Relaxed structures: Bi(0001) on VC(110) (rock salt structure)

The metal film is strained to fit the substrate, and the learned potential PET-MAD placed it. DFT then relaxed the substrate's upper half and the film's two nearest planes, with the rest of the film rigid.

The interface (36 Bi, 54 C and 54 V atoms), relaxed in r2SCAN+rVV10:
144
Lattice="-8.7786 0 0 -2.9262 -12.4148 0 0 0 30.4038" pbc="T T F"
C -8.777 -10.343 5.5
C -5.851 -10.343 5.5
C -2.925 -10.343 5.5
C -8.777 -6.204 5.5
C -5.851 -6.204 5.5
C -2.925 -6.204 5.5
C -8.777 -2.066 5.5
C -5.851 -2.066 5.5
C -2.925 -2.066 5.5
V -8.777 -8.276 5.727
V -5.851 -8.276 5.727
V -2.925 -8.276 5.727
V -8.777 -4.138 5.727
V -5.851 -4.138 5.727
V -2.925 -4.138 5.727
V -8.777 0.001 5.727
V -5.851 0.001 5.727
V -2.925 0.001 5.727
V -10.241 -10.344 6.954
V -7.314 -10.344 6.954
V -4.388 -10.344 6.954
C -10.241 -8.275 6.979
C -7.315 -8.275 6.979
C -4.389 -8.275 6.979
V -10.241 -6.206 6.954
V -7.314 -6.206 6.954
V -4.388 -6.206 6.954
C -7.315 -4.137 6.979
C -4.389 -4.137 6.979
C -1.462 -4.137 6.979
V -7.314 -2.068 6.954
V -4.388 -2.068 6.954
V -1.462 -2.068 6.954
C -7.315 0.001 6.979
C -4.389 0.001 6.979
C -1.462 0.001 6.979
C -8.779 -10.346 8.469
C -5.852 -10.346 8.469
C -2.926 -10.346 8.469
V -8.779 -8.277 8.469
V -5.852 -8.277 8.469
V -2.926 -8.277 8.469
C -8.779 -6.207 8.469
C -5.852 -6.207 8.469
C -2.926 -6.207 8.469
V -8.779 -4.138 8.469
V -5.852 -4.138 8.469
V -2.926 -4.138 8.469
C -8.779 -2.069 8.469
C -5.852 -2.069 8.469
C -2.926 -2.069 8.469
V -5.852 0 8.469
V -2.926 0 8.469
V 0 0 8.469
V -7.313 -10.352 9.907
V -10.245 -10.348 9.924
V -4.388 -10.35 9.925
C -10.242 -8.28 9.916
C -7.316 -8.276 9.92
C -4.391 -8.281 9.914
V -10.238 -6.214 9.917
V -7.318 -6.209 9.932
V -4.39 -6.213 9.911
C -7.315 -4.143 9.916
C -4.391 -4.138 9.919
C -1.464 -4.141 9.914
V -7.313 -2.076 9.91
V -4.389 -2.071 9.931
V -1.466 -2.073 9.919
C -7.315 -0.001 9.916
C -4.389 -0.005 9.915
C -1.464 -0.002 9.917
V -5.846 -12.394 11.429
C -8.785 -10.352 11.41
C -2.927 -10.351 11.417
C -5.849 -10.35 11.408
V -8.778 -8.297 11.447
V -5.865 -8.297 11.445
V -2.925 -8.251 11.423
C -8.773 -6.211 11.418
C -5.863 -6.212 11.418
C -2.929 -6.214 11.399
V -2.937 -4.173 11.442
V -8.78 -4.12 11.427
V -5.846 -4.134 11.443
C -8.782 -2.076 11.402
C -5.844 -2.071 11.417
C -2.934 -2.074 11.419
V -8.784 -0.035 11.44
V -5.857 -0.001 11.436
V -10.258 -10.36 12.691
V -7.318 -10.373 12.658
V -4.379 -10.349 12.688
V -10.233 -6.22 12.666
V -7.325 -6.202 12.712
V -4.402 -6.237 12.662
V -7.307 -2.086 12.659
V -4.382 -2.06 12.709
V -1.478 -2.093 12.673
C -10.248 -12.399 12.874
C -7.313 -12.411 12.918
C -10.244 -8.276 12.906
C -7.318 -8.262 12.87
C -4.39 -8.273 12.904
C -7.317 -4.136 12.919
C -4.388 -4.134 12.876
C -1.469 -4.132 12.887
C -1.463 -0.002 12.891
Bi -2.981 -9.834 15.147
Bi -9.226 -5.727 15.195
Bi -2.629 -1.593 15.183
Bi -7.44 -9.974 15.34
Bi -5.059 -5.805 15.283
Bi -6.88 -1.667 15.308
Bi -2.741 -7.211 16.712
Bi -9.201 -3.095 16.746
Bi -9.709 -11.427 16.807
Bi -5.166 -11.399 16.752
Bi -7.223 -7.334 16.849
Bi -4.734 -3.182 16.82
Bi -9.376 -8.825 19.105
Bi -4.987 -8.825 19.105
Bi -6.938 -4.687 19.105
Bi -2.549 -4.687 19.105
Bi -8.889 -0.549 19.105
Bi -4.499 -0.549 19.105
Bi -7.263 -10.205 20.718
Bi -2.874 -10.205 20.718
Bi -9.214 -6.066 20.718
Bi -4.825 -6.066 20.718
Bi -6.775 -1.928 20.718
Bi -2.386 -1.928 20.718
Bi -9.539 -11.584 23.116
Bi -5.15 -11.584 23.116
Bi -7.1 -7.446 23.116
Bi -2.711 -7.446 23.116
Bi -9.051 -3.307 23.116
Bi -4.662 -3.307 23.116
Bi -9.376 -8.825 24.729
Bi -4.987 -8.825 24.729
Bi -6.938 -4.687 24.729
Bi -2.549 -4.687 24.729
Bi -8.889 -0.549 24.729
Bi -4.499 -0.549 24.729

The strained film alone (36 Bi atoms), relaxed in r2SCAN+rVV10:
36
Lattice="-8.7786 0 0 -2.9262 -12.4148 0 0 0 30.4038" pbc="T T F"
Bi -3.003 -9.951 15.093
Bi -7.398 -9.95 15.095
Bi -9.348 -5.811 15.09
Bi -4.958 -5.814 15.093
Bi -6.905 -1.673 15.09
Bi -2.51 -1.678 15.092
Bi -9.622 -11.384 16.681
Bi -5.229 -11.379 16.677
Bi -7.186 -7.243 16.681
Bi -2.792 -7.241 16.678
Bi -9.128 -3.105 16.678
Bi -4.742 -3.103 16.678
Bi -9.376 -8.825 19.105
Bi -4.987 -8.825 19.105
Bi -6.938 -4.687 19.105
Bi -2.549 -4.687 19.105
Bi -8.889 -0.549 19.105
Bi -4.499 -0.549 19.105
Bi -7.263 -10.205 20.718
Bi -2.874 -10.205 20.718
Bi -9.214 -6.066 20.718
Bi -4.825 -6.066 20.718
Bi -6.775 -1.928 20.718
Bi -2.386 -1.928 20.718
Bi -9.539 -11.584 23.116
Bi -5.15 -11.584 23.116
Bi -7.1 -7.446 23.116
Bi -2.711 -7.446 23.116
Bi -9.051 -3.307 23.116
Bi -4.662 -3.307 23.116
Bi -9.376 -8.825 24.729
Bi -4.987 -8.825 24.729
Bi -6.938 -4.687 24.729
Bi -2.549 -4.687 24.729
Bi -8.889 -0.549 24.729
Bi -4.499 -0.549 24.729

The substrate's slab alone (54 C and 54 V atoms), relaxed in r2SCAN+rVV10:
108
Lattice="-8.7786 0 0 -2.9262 -12.4148 0 0 0 30.4038" pbc="T T F"
C -8.777 -10.343 5.5
C -5.851 -10.343 5.5
C -2.925 -10.343 5.5
C -8.777 -6.204 5.5
C -5.851 -6.204 5.5
C -2.925 -6.204 5.5
C -8.777 -2.066 5.5
C -5.851 -2.066 5.5
C -2.925 -2.066 5.5
V -8.777 -8.276 5.727
V -5.851 -8.276 5.727
V -2.925 -8.276 5.727
V -8.777 -4.138 5.727
V -5.851 -4.138 5.727
V -2.925 -4.138 5.727
V -8.777 0.001 5.727
V -5.851 0.001 5.727
V -2.925 0.001 5.727
V -10.241 -10.344 6.954
V -7.314 -10.344 6.954
V -4.388 -10.344 6.954
C -10.241 -8.275 6.979
C -7.315 -8.275 6.979
C -4.389 -8.275 6.979
V -10.241 -6.206 6.954
V -7.314 -6.206 6.954
V -4.388 -6.206 6.954
C -7.315 -4.137 6.979
C -4.389 -4.137 6.979
C -1.462 -4.137 6.979
V -7.314 -2.068 6.954
V -4.388 -2.068 6.954
V -1.462 -2.068 6.954
C -7.315 0.001 6.979
C -4.389 0.001 6.979
C -1.462 0.001 6.979
C -8.779 -10.346 8.469
C -5.852 -10.346 8.469
C -2.926 -10.346 8.469
V -8.779 -8.277 8.469
V -5.852 -8.277 8.469
V -2.926 -8.277 8.469
C -8.779 -6.207 8.469
C -5.852 -6.207 8.469
C -2.926 -6.207 8.469
V -8.779 -4.138 8.469
V -5.852 -4.138 8.469
V -2.926 -4.138 8.469
C -8.779 -2.069 8.469
C -5.852 -2.069 8.469
C -2.926 -2.069 8.469
V -5.852 0 8.469
V -2.926 0 8.469
V 0 0 8.469
V -10.242 -10.344 9.918
V -7.315 -10.344 9.918
V -4.389 -10.344 9.918
C -10.242 -8.276 9.917
C -7.315 -8.276 9.917
C -4.389 -8.276 9.917
V -7.315 -6.206 9.918
V -4.389 -6.206 9.918
V -1.463 -6.206 9.918
C -7.315 -4.138 9.917
C -4.389 -4.138 9.917
C -1.463 -4.138 9.917
V -7.315 -2.068 9.918
V -4.389 -2.068 9.918
V -1.463 -2.068 9.918
C -7.315 0.001 9.917
C -4.389 0.001 9.917
C -1.463 0.001 9.917
C -8.779 -10.346 11.416
C -5.852 -10.346 11.416
C -2.926 -10.346 11.416
V -8.779 -8.277 11.443
V -5.852 -8.277 11.443
V -2.926 -8.277 11.443
C -8.779 -6.208 11.416
C -5.852 -6.208 11.416
C -2.926 -6.208 11.416
V -8.779 -4.139 11.443
V -5.852 -4.139 11.443
V -2.926 -4.139 11.443
C -8.779 -2.07 11.416
C -5.852 -2.07 11.416
C -2.926 -2.07 11.416
V -5.852 -0.001 11.443
V -2.926 -0.001 11.443
V 0 -0.001 11.443
V -10.242 -10.346 12.666
V -7.316 -10.346 12.666
V -4.389 -10.346 12.666
V -7.316 -6.208 12.666
V -4.389 -6.208 12.666
V -1.463 -6.208 12.666
V -7.316 -2.07 12.666
V -4.389 -2.07 12.666
V -1.463 -2.07 12.666
C -10.242 -8.278 12.895
C -7.316 -8.278 12.895
C -4.39 -8.278 12.895
C -7.316 -4.139 12.895
C -4.39 -4.139 12.895
C -1.463 -4.139 12.895
C -7.316 -0.001 12.895
C -4.39 -0.001 12.895
C -1.463 -0.001 12.895

The strained film alone (36 Bi atoms), relaxed in r2SCAN+rVV10:
36
Lattice="-8.7786 0 0 -2.9262 -12.4148 0 0 0 30.4038" pbc="T T F"
Bi -7.477 -8.535 15.085
Bi -3.087 -8.535 15.085
Bi -9.427 -4.397 15.085
Bi -5.038 -4.397 15.085
Bi -6.989 -0.259 15.085
Bi -2.6 -0.259 15.085
Bi -9.7 -9.961 16.67
Bi -5.311 -9.961 16.67
Bi -7.262 -5.823 16.67
Bi -2.872 -5.823 16.67
Bi -4.823 -1.685 16.67
Bi -0.434 -1.685 16.67
Bi -7.508 -11.609 19.137
Bi -3.119 -11.609 19.137
Bi -9.459 -7.47 19.137
Bi -5.07 -7.47 19.137
Bi -7.021 -3.332 19.137
Bi -2.631 -3.332 19.137
Bi -7.346 -8.85 20.75
Bi -2.957 -8.85 20.75
Bi -9.297 -4.712 20.75
Bi -4.907 -4.712 20.75
Bi -6.858 -0.573 20.75
Bi -2.469 -0.573 20.75
Bi -9.622 -10.229 23.148
Bi -5.233 -10.229 23.148
Bi -7.183 -6.091 23.148
Bi -2.794 -6.091 23.148
Bi -9.134 -1.953 23.148
Bi -4.745 -1.953 23.148
Bi -7.508 -11.609 24.761
Bi -3.119 -11.609 24.761
Bi -9.459 -7.47 24.761
Bi -5.07 -7.47 24.761
Bi -7.021 -3.332 24.761
Bi -2.631 -3.332 24.761
